Relaxed crystal structures

LaCo2As2 (I4/mmm), relaxed in PBE:
{"group": "I4/mmm", "cell": {"a": 4.06, "c": 10.585}, "sites": [["La", "2a", 0, 0, 0], ["Co", "4d", 0, 0.5, 0.25], ["As", "4e", 0, 0, 0.3606]]}

YCo2As2 (I4/mmm), relaxed in PBE:
{"group": "I4/mmm", "cell": {"a": 3.995, "c": 9.995}, "sites": [["Y", "2a", 0, 0, 0], ["Co", "4d", 0, 0.5, 0.25], ["As", "4e", 0, 0, 0.3689]]}

LaCo2Sb2 (P4/nmm), relaxed in PBE:
{"group": "P4/nmm", "origin": 2, "cell": {"a": 4.479, "c": 10.031}, "sites": [["La", "2c", 0.25, 0.25, 0.2438], ["Co", "2a", 0.75, 0.25, 0], ["Co", "2c", 0.25, 0.25, 0.6185], ["Sb", "2b", 0.75, 0.25, 0.5], ["Sb", "2c", 0.25, 0.25, 0.871]]}

Co2Pt2Zn (Immm), relaxed in PBE:
{"group": "Immm", "cell": {"a": 2.748, "b": 3.53, "c": 13.938}, "sites": [["Zn", "2a", 0, 0, 0], ["Co", "4i", 0, 0, 0.2115], ["Pt", "4i", 0, 0, 0.3947]]}

Co2Pd2Au (C2/m), relaxed in PBE:
{"group": "C2/m", "cell": {"a": 8.761, "b": 3.781, "c": 6.133, "beta": 135.26}, "sites": [["Au", "2a", 0, 0, 0], ["Co", "4i", 0.3875, 0, 0.1904], ["Pd", "4i", 0.8065, 0, 0.3981]]}
